Relaxed point defects in Er2OS2 (P21/c)

Each is one defect in a periodic cell, named by the atoms that it adds and removes. Nearby atoms may have rearranged, and its site needn't be the most stable one. Unless it was free, the lattice is the bulk crystal's, which may come from another functional.

Ca in place of one Er atom (CaEr23O12S24, atomic moments summing to 0.7 μB), loosely relaxed in r2SCAN:
60
Lattice="1.1266 6.799 -6.6913 8.1789 -6.799 -0.0012 -7.0523 -6.799 -6.69" pbc="T T T"
S -4.53 -0.897 -12.854
Er -3.265 -3.047 -11.722
Er 2.511 -5.807 -11.228
O 0.906 -7.394 -11.052
S 0.282 -4.296 -10.546
S -2.988 -5.289 -10.248
S -2.972 1.445 -10.215
S -1.798 -1.559 -9.834
S -5.086 -2.513 -9.494
S 3.079 -2.505 -9.461
O 2.452 -6.195 -9.047
O 2.474 0.591 -9.021
Er 0.883 -7.806 -8.874
Er 0.898 -1.009 -8.845
Er -3.822 -7.166 -8.367
Er -1.533 -3.798 -8.368
Er 4.364 -0.366 -8.371
Er -3.844 -0.344 -8.386
Er -1.552 3.033 -8.379
Er 1.943 -4.397 -7.86
Er 1.934 2.406 -7.865
Er 1.933 -11.195 -7.843
O 0.338 -9.609 -7.7
O 0.325 -2.826 -7.672
O 0.336 3.981 -7.696
S -0.25 -5.941 -7.206
S -0.268 0.887 -7.234
S -3.51 -4.95 -6.892
S 4.631 -4.907 -6.891
S 4.63 1.884 -6.895
S -2.342 -1.794 -6.565
S -2.371 -8.692 -6.474
S 5.796 -1.884 -6.498
S 2.467 -7.621 -6.231
S 2.521 -0.883 -6.144
O 1.838 -10.821 -5.702
O 1.912 -3.988 -5.679
O 1.906 2.805 -5.688
Er 0.324 -9.225 -5.513
Er 0.338 -2.397 -5.494
Er 0.315 4.392 -5.522
Ca 3.791 -9.831 -4.982
Er -2.101 -6.438 -5.008
Er 6.088 -6.399 -5.001
Er 3.796 -3.034 -5.021
Er 6.076 0.36 -5.021
Er 1.37 -5.793 -4.501
Er 1.377 0.997 -4.509
O -0.211 -7.394 -4.334
O -0.211 -0.581 -4.347
S -0.835 -4.286 -3.894
S 7.35 -4.275 -3.884
S 4.059 -5.284 -3.552
S 5.296 -8.278 -3.131
S 5.239 -1.514 -3.138
S 1.956 -2.518 -2.804
O 1.348 0.594 -2.335
Er -0.249 -0.993 -2.161
Er 5.51 -3.764 -1.671
S 6.768 -5.916 -0.545
